Relaxed structures from a DFT study of a free-standing (100) film of 3 cation layers cut from body-centred tetragonal (P42/mnm) ZnO; indexed on a 5.5 × 5.5 × 3.3 Å cell, bare

They can include metastable forms, forms that only their symmetry keeps from distorting, and reference structures, such as a clean host or a free molecule. Many lattices were held, and may come from another functional. Learned potentials proposed many of the starting structures, and made any amorphous part.

A film (6 O and 6 Zn atoms), relaxed in r2SCAN+rVV10:
12
Lattice="3.2543 0 0 0 5.4922 0 0 0 20" pbc="T T F"
O 1.629 4.506 6.987
Zn 1.628 0.834 7.286
Zn 0.001 3.729 7.546
O 0.001 1.751 7.644
Zn 0.001 1.839 9.716
O 0.002 3.79 9.655
O 1.628 1.044 10.344
Zn 1.63 4.586 10.284
O 1.629 4.501 12.357
Zn 1.628 0.987 12.453
Zn 0.002 3.584 12.714
O 0.001 1.764 13.013
